Relaxed structures: Mg2CdZn2S5

In Mg2CdZn2S5, every S atom was replaced by O or Se. Each began in the structure of Mg2CdZn2S5, and the atoms and the lattice relaxed within its symmetry.

Mg2CdZn2S5 (I-4m2), relaxed in optB86b-vdW (VASP):
{"group": "I-4m2", "cell": {"a": 3.954, "c": 28.142}, "sites": [["Cd", "2a", 0, 0, 0], ["Mg", "4e", 0, 0, 0.3932], ["S", "2c", 0, 0.5, 0.25], ["S", "4f", 0, 0.5, 0.0563], ["S", "4f", 0, 0.5, 0.6577], ["Zn", "4e", 0, 0, 0.204]]}

Mg2CdZn2S5 (I-4m2), relaxed in MS-PBEl (VASP):
{"group": "I-4m2", "cell": {"a": 3.978, "c": 28.344}, "sites": [["Cd", "2a", 0, 0, 0], ["Mg", "4e", 0, 0, 0.3932], ["S", "2c", 0, 0.5, 0.25], ["S", "4f", 0, 0.5, 0.0562], ["S", "4f", 0, 0.5, 0.6578], ["Zn", "4e", 0, 0, 0.2042]]}

Mg2CdZn2S5 (I-4m2), relaxed in LDA (CP2K):
{"group": "I-4m2", "cell": {"a": 3.908, "c": 27.785}, "sites": [["Cd", "2a", 0, 0, 0], ["Mg", "4e", 0, 0, 0.3927], ["S", "2c", 0, 0.5, 0.25], ["S", "4f", 0, 0.5, 0.0557], ["S", "4f", 0, 0.5, 0.6595], ["Zn", "4e", 0, 0, 0.2048]]}

Mg2CdZn2O5 (I-4m2), relaxed in optB86b-vdW (VASP):
{"group": "I-4m2", "cell": {"a": 3.314, "c": 23.381}, "sites": [["Cd", "2a", 0, 0, 0], ["Mg", "4e", 0, 0, 0.3916], ["O", "2c", 0, 0.5, 0.25], ["O", "4f", 0, 0.5, 0.0621], ["O", "4f", 0, 0.5, 0.6548], ["Zn", "4e", 0, 0, 0.2025]]}

Mg2CdZn2O5 (I-4m2), relaxed in MS-PBEl (VASP):
{"group": "I-4m2", "cell": {"a": 3.333, "c": 23.446}, "sites": [["Cd", "2a", 0, 0, 0], ["Mg", "4e", 0, 0, 0.3914], ["O", "2c", 0, 0.5, 0.25], ["O", "4f", 0, 0.5, 0.0621], ["O", "4f", 0, 0.5, 0.655], ["Zn", "4e", 0, 0, 0.2028]]}

Mg2CdZn2O5 (I-4m2), relaxed in HSE06 (our DFT code):
{"group": "I-4m2", "cell": {"a": 3.296, "c": 23.307}, "sites": [["Cd", "2a", 0, 0, 0], ["Mg", "4e", 0, 0, 0.392], ["O", "2c", 0, 0.5, 0.25], ["O", "4f", 0, 0.5, 0.0613], ["O", "4f", 0, 0.5, 0.6547], ["Zn", "4e", 0, 0, 0.2024]]}

Mg2CdZn2O5 (I-4m2), relaxed in HISS (our DFT code):
{"group": "I-4m2", "cell": {"a": 3.28, "c": 23.181}, "sites": [["Cd", "2a", 0, 0, 0], ["Mg", "4e", 0, 0, 0.3918], ["O", "2c", 0, 0.5, 0.25], ["O", "4f", 0, 0.5, 0.061], ["O", "4f", 0, 0.5, 0.6551], ["Zn", "4e", 0, 0, 0.2026]]}

Mg2CdZn2O5 (I-4m2), relaxed in LDA (CP2K):
{"group": "I-4m2", "cell": {"a": 3.28, "c": 23.009}, "sites": [["Cd", "2a", 0, 0, 0], ["Mg", "4e", 0, 0, 0.391], ["O", "2c", 0, 0.5, 0.25], ["O", "4f", 0, 0.5, 0.0618], ["O", "4f", 0, 0.5, 0.6563], ["Zn", "4e", 0, 0, 0.2032]]}

Mg2CdZn2Se5 (I-4m2), relaxed in r2SCAN (our DFT code):
{"group": "I-4m2", "cell": {"a": 4.141, "c": 29.499}, "sites": [["Cd", "2a", 0, 0, 0], ["Mg", "4e", 0, 0, 0.3936], ["Se", "2c", 0, 0.5, 0.25], ["Se", "4f", 0, 0.5, 0.0554], ["Se", "4f", 0, 0.5, 0.6577], ["Zn", "4e", 0, 0, 0.2039]]}

Mg2CdZn2Se5 (I-4m2), relaxed in optB86b-vdW (VASP):
{"group": "I-4m2", "cell": {"a": 4.157, "c": 29.567}, "sites": [["Cd", "2a", 0, 0, 0], ["Mg", "4e", 0, 0, 0.3938], ["Se", "2c", 0, 0.5, 0.25], ["Se", "4f", 0, 0.5, 0.0555], ["Se", "4f", 0, 0.5, 0.6573], ["Zn", "4e", 0, 0, 0.2038]]}

Mg2CdZn2Se5 (I-4m2), relaxed in MS-PBEl (VASP):
{"group": "I-4m2", "cell": {"a": 4.174, "c": 29.739}, "sites": [["Cd", "2a", 0, 0, 0], ["Mg", "4e", 0, 0, 0.394], ["Se", "2c", 0, 0.5, 0.25], ["Se", "4f", 0, 0.5, 0.0551], ["Se", "4f", 0, 0.5, 0.6572], ["Zn", "4e", 0, 0, 0.2034]]}

Mg2CdZn2Se5 (I-4m2), relaxed in HISS (our DFT code):
{"group": "I-4m2", "cell": {"a": 4.133, "c": 29.467}, "sites": [["Cd", "2a", 0, 0, 0], ["Mg", "4e", 0, 0, 0.394], ["Se", "2c", 0, 0.5, 0.25], ["Se", "4f", 0, 0.5, 0.055], ["Se", "4f", 0, 0.5, 0.6574], ["Zn", "4e", 0, 0, 0.2038]]}

Mg2CdZn2Se5 (I-4m2), relaxed in LDA (CP2K):
{"group": "I-4m2", "cell": {"a": 4.101, "c": 29.144}, "sites": [["Cd", "2a", 0, 0, 0], ["Mg", "4e", 0, 0, 0.3936], ["Se", "2c", 0, 0.5, 0.25], ["Se", "4f", 0, 0.5, 0.0548], ["Se", "4f", 0, 0.5, 0.6585], ["Zn", "4e", 0, 0, 0.2043]]}

Mg2CdZn2Se5 (I-4m2), held on the lattice of Mg2CdZn2S5, relaxed in r2SCAN (our DFT code):
{"group": "I-4m2", "cell": {"a": 3.945, "c": 28.12}, "sites": [["Cd", "2a", 0, 0, 0], ["Mg", "4e", 0, 0, 0.3935], ["Se", "2c", 0, 0.5, 0.25], ["Se", "4f", 0, 0.5, 0.056], ["Se", "4f", 0, 0.5, 0.6574], ["Zn", "4e", 0, 0, 0.2038]]}

Mg2CdZn2Se5 (I-4m2), held on the lattice of Mg2CdZn2S5, relaxed in optB86b-vdW (VASP):
{"group": "I-4m2", "cell": {"a": 3.954, "c": 28.143}, "sites": [["Cd", "2a", 0, 0, 0], ["Mg", "4e", 0, 0, 0.3936], ["Se", "2c", 0, 0.5, 0.25], ["Se", "4f", 0, 0.5, 0.0561], ["Se", "4f", 0, 0.5, 0.6572], ["Zn", "4e", 0, 0, 0.2037]]}

Mg2CdZn2Se5 (I-4m2), held on the lattice of Mg2CdZn2S5, relaxed in MS-PBEl (VASP):
{"group": "I-4m2", "cell": {"a": 3.978, "c": 28.336}, "sites": [["Cd", "2a", 0, 0, 0], ["Mg", "4e", 0, 0, 0.3934], ["Se", "2c", 0, 0.5, 0.25], ["Se", "4f", 0, 0.5, 0.0558], ["Se", "4f", 0, 0.5, 0.6578], ["Zn", "4e", 0, 0, 0.2043]]}

Mg2CdZn2Se5 (I-4m2), held on the lattice of Mg2CdZn2S5, relaxed in HSE06 (our DFT code):
{"group": "I-4m2", "cell": {"a": 3.96, "c": 28.17}, "sites": [["Cd", "2a", 0, 0, 0], ["Mg", "4e", 0, 0, 0.3939], ["Se", "2c", 0, 0.5, 0.25], ["Se", "4f", 0, 0.5, 0.0558], ["Se", "4f", 0, 0.5, 0.6569], ["Zn", "4e", 0, 0, 0.2035]]}

Mg2CdZn2Se5 (I-4m2), held on the lattice of Mg2CdZn2S5, relaxed in HISS (our DFT code):
{"group": "I-4m2", "cell": {"a": 3.938, "c": 28.066}, "sites": [["Cd", "2a", 0, 0, 0], ["Mg", "4e", 0, 0, 0.3938], ["Se", "2c", 0, 0.5, 0.25], ["Se", "4f", 0, 0.5, 0.0557], ["Se", "4f", 0, 0.5, 0.6571], ["Zn", "4e", 0, 0, 0.2036]]}

Mg2CdZn2Se5 (I-4m2), held on the lattice of Mg2CdZn2S5, relaxed in LDA (CP2K):
{"group": "I-4m2", "cell": {"a": 3.908, "c": 27.784}, "sites": [["Cd", "2a", 0, 0, 0], ["Mg", "4e", 0, 0, 0.3934], ["Se", "2c", 0, 0.5, 0.25], ["Se", "4f", 0, 0.5, 0.0556], ["Se", "4f", 0, 0.5, 0.658], ["Zn", "4e", 0, 0, 0.2041]]}
